Relaxed structures: Fm-3m PbSe(100) on Ibam Ba2ZnSb2(010)

5 cells of PbSe(100) on 2 of Ba2ZnSb2(010), with [031] along [101]; the film is strained by +4.9% and +1.4% in the plane and −0.8% along its normal. The learned potential PET-MAD placed the film on the substrate, for up to three pairs of terminations. DFT then relaxed up to 6 Å on each side of the interface, with the rest of the substrate held and the rest of the film rigid, and the same atoms of each slab alone.

The interface (32 Ba, 40 Pb, 32 Sb, 40 Se and 16 Zn atoms), relaxed in r2SCAN+rVV10:
160
Lattice="6.9684 7.2047 0 -6.9684 7.2047 0 0 0 64" pbc="T T F"
Ba 0.003 5.69 7.357
Ba -3.479 8.738 7.359
Ba 3.49 8.738 7.359
Ba 0.003 12.895 7.357
Sb 0.005 2.134 7.704
Sb -3.48 5.096 7.703
Sb 3.488 5.096 7.703
Sb 0.005 9.339 7.704
Zn -1.739 3.614 9.276
Zn 1.747 3.612 9.274
Zn -1.739 10.819 9.276
Zn 1.747 10.817 9.274
Sb 0.005 5.089 10.793
Sb -3.478 9.333 10.792
Sb 3.49 9.333 10.792
Sb 0.005 12.294 10.793
Ba 0.007 1.453 11.202
Ba -3.482 5.762 11.206
Ba 3.486 5.762 11.206
Ba 0.007 8.658 11.202
Ba 0 5.066 14.373
Ba -3.484 9.344 14.373
Ba 3.484 9.344 14.373
Ba 0 12.271 14.373
Sb 0 1.48 14.747
Sb -3.484 5.725 14.747
Sb 3.484 5.725 14.747
Sb 0 8.684 14.747
Zn -5.226 7.205 16.312
Zn -1.742 7.205 16.312
Zn 1.742 7.205 16.312
Zn 5.226 7.205 16.312
Sb 0 5.725 17.878
Sb -3.484 8.684 17.878
Sb 3.484 8.684 17.878
Sb 0 12.93 17.878
Ba 0 2.139 18.251
Ba -3.484 5.066 18.251
Ba 3.484 5.066 18.251
Ba 0 9.344 18.251
Ba 0 5.741 21.46
Ba -3.484 8.668 21.46
Ba 3.484 8.668 21.46
Ba 0 12.946 21.46
Sb 0 2.123 21.834
Sb -3.484 5.082 21.834
Sb 3.484 5.082 21.834
Sb 0 9.328 21.834
Zn -1.742 3.602 23.399
Zn 1.742 3.602 23.399
Zn -1.742 10.807 23.399
Zn 1.742 10.807 23.399
Sb 0 5.082 24.965
Sb -3.484 9.327 24.965
Sb 3.484 9.328 24.965
Sb 0 12.287 24.965
Ba 0 1.464 25.338
Ba -3.484 5.741 25.338
Ba 3.484 5.741 25.338
Ba 0 8.668 25.338
Ba -0.011 5.038 28.505
Ba -3.483 9.307 28.548
Ba 3.461 9.314 28.51
Ba -0.005 12.261 28.518
Sb 0.003 1.493 28.943
Sb -3.508 5.659 28.936
Sb 3.483 5.711 28.861
Sb -0.017 8.674 28.921
Zn 1.704 7.169 30.44
Zn 5.233 7.196 30.433
Zn -5.217 7.2 30.491
Zn -1.76 7.166 30.471
Sb 0.041 5.598 31.941
Sb 3.422 8.647 31.955
Sb -0.077 12.914 31.973
Sb -3.433 8.541 32.07
Ba 3.469 4.994 32.297
Ba -3.503 4.916 32.452
Ba -0.032 9.243 32.535
Ba 0.008 2.127 32.551
Pb -0.306 13.87 34.958
Se -1.809 3.459 35.116
Pb 2.912 8.869 35.114
Pb 0.606 5.111 35.197
Se 1.133 11.493 35.233
Se 3.837 6.026 35.349
Pb -3.306 6.769 35.407
Se -0.565 7.753 35.431
Se -4.842 9.249 35.441
Pb -2.155 10.389 35.525
Se -3.342 6.351 38.25
Pb 1.044 11.728 38.239
Pb -1.804 3.167 38.267
Se 0.853 4.851 38.324
Se 6.413 7.681 38.32
Se 2.352 9.06 38.344
Se -1.878 10.574 38.296
Pb 3.706 6.151 38.404
Pb -0.427 7.568 38.413
Pb -4.879 9.032 38.374
Se -1.886 3.303 41.414
Pb 0.901 4.744 41.414
Pb -3.28 6.185 41.414
Se 3.688 6.185 41.414
Se -0.493 7.626 41.414
Pb 6.476 7.626 41.414
Se -4.674 9.067 41.414
Pb 2.295 9.067 41.414
Pb -1.886 10.508 41.414
Se 0.901 11.949 41.414
Pb -1.886 3.303 44.463
Se 0.901 4.744 44.463
Se -3.28 6.185 44.463
Pb 3.688 6.185 44.463
Pb -0.493 7.626 44.463
Se 6.476 7.626 44.463
Pb -4.674 9.067 44.463
Se 2.295 9.067 44.463
Se -1.886 10.508 44.463
Pb 0.901 11.949 44.463
Se -1.886 3.303 47.513
Pb 0.901 4.744 47.513
Pb -3.28 6.185 47.513
Se 3.688 6.185 47.513
Se -0.493 7.626 47.513
Pb 6.476 7.626 47.513
Se -4.674 9.067 47.513
Pb 2.295 9.067 47.513
Pb -1.886 10.508 47.513
Se 0.901 11.949 47.513
Pb -1.886 3.303 50.562
Se 0.901 4.744 50.562
Se -3.28 6.185 50.562
Pb 3.688 6.185 50.562
Pb -0.493 7.626 50.562
Se 6.476 7.626 50.562
Pb -4.674 9.067 50.562
Se 2.295 9.067 50.562
Se -1.886 10.508 50.562
Pb 0.901 11.949 50.562
Se -1.869 3.214 53.754
Pb 0.903 4.737 53.752
Se 3.705 6.096 53.754
Pb -3.277 6.178 53.752
Se -0.476 7.537 53.754
Pb 6.478 7.619 53.752
Se -4.657 8.978 53.754
Pb 2.297 9.06 53.752
Pb -1.884 10.501 53.752
Se 0.918 11.86 53.754
Pb -1.925 3.476 56.613
Se 0.929 4.581 56.634
Se -3.252 6.022 56.634
Pb 3.649 6.358 56.613
Se 6.503 7.463 56.634
Pb -0.532 7.799 56.613
Se 2.322 8.903 56.634
Pb -4.713 9.24 56.613
Se -1.859 10.344 56.634
Pb 0.862 12.122 56.613

The strained slab of Fm-3m PbSe(100) alone (40 Pb and 40 Se atoms), relaxed in r2SCAN+rVV10:
80
Lattice="6.9684 7.2047 0 -6.9684 7.2047 0 0 0 34.56" pbc="T T F"
Se -1.886 3.089 6.63
Se 3.689 5.97 6.629
Se -0.493 7.411 6.629
Se -4.674 8.853 6.629
Se 0.901 11.734 6.629
Pb -0.484 0.527 6.688
Pb 0.91 4.85 6.688
Pb -3.272 6.291 6.688
Pb 2.304 9.172 6.687
Pb -1.877 10.613 6.687
Pb -1.89 3.299 9.53
Pb 3.685 6.181 9.529
Pb -0.496 7.622 9.529
Pb -4.677 9.063 9.529
Pb 0.897 11.945 9.529
Se 0.909 4.598 9.553
Se -3.271 6.039 9.553
Se 6.484 7.48 9.553
Se 2.303 8.921 9.552
Se -1.878 10.361 9.552
Se -1.881 3.259 12.711
Pb 0.907 4.7 12.711
Pb -3.274 6.141 12.711
Se 3.694 6.141 12.711
Se -0.487 7.581 12.711
Pb 6.481 7.582 12.711
Se -4.668 9.022 12.711
Pb 2.3 9.022 12.711
Pb -1.881 10.463 12.711
Se 0.907 11.904 12.711
Pb -1.881 3.259 15.761
Se 0.907 4.7 15.761
Se -3.274 6.141 15.761
Pb 3.694 6.141 15.761
Pb -0.487 7.581 15.761
Se 6.481 7.582 15.761
Pb -4.668 9.022 15.761
Se 2.3 9.022 15.761
Se -1.881 10.463 15.761
Pb 0.907 11.904 15.761
Se -1.881 3.259 18.81
Pb 0.907 4.7 18.81
Pb -3.274 6.141 18.81
Se 3.694 6.141 18.81
Se -0.487 7.581 18.81
Pb 6.481 7.582 18.81
Se -4.668 9.022 18.81
Pb 2.3 9.022 18.81
Pb -1.881 10.463 18.81
Se 0.907 11.904 18.81
Pb -1.881 3.259 21.859
Se 0.907 4.7 21.859
Se -3.274 6.141 21.859
Pb 3.694 6.141 21.859
Pb -0.487 7.581 21.859
Se 6.481 7.582 21.859
Pb -4.668 9.022 21.859
Se 2.3 9.022 21.859
Se -1.881 10.463 21.859
Pb 0.907 11.904 21.859
Pb 0.909 4.692 25.05
Pb -3.272 6.133 25.05
Pb 6.484 7.574 25.05
Pb 2.303 9.015 25.05
Pb -1.878 10.456 25.05
Se -1.863 3.17 25.051
Se 3.711 6.052 25.051
Se -0.47 7.493 25.051
Se -4.651 8.934 25.051
Se 0.924 11.815 25.051
Pb -1.92 3.431 27.91
Se 0.934 4.536 27.931
Se -3.247 5.977 27.931
Pb 3.655 6.313 27.91
Se 6.509 7.418 27.931
Pb -0.526 7.754 27.91
Se 2.328 8.859 27.931
Pb -4.707 9.195 27.91
Se -1.853 10.3 27.931
Pb 0.868 12.077 27.91
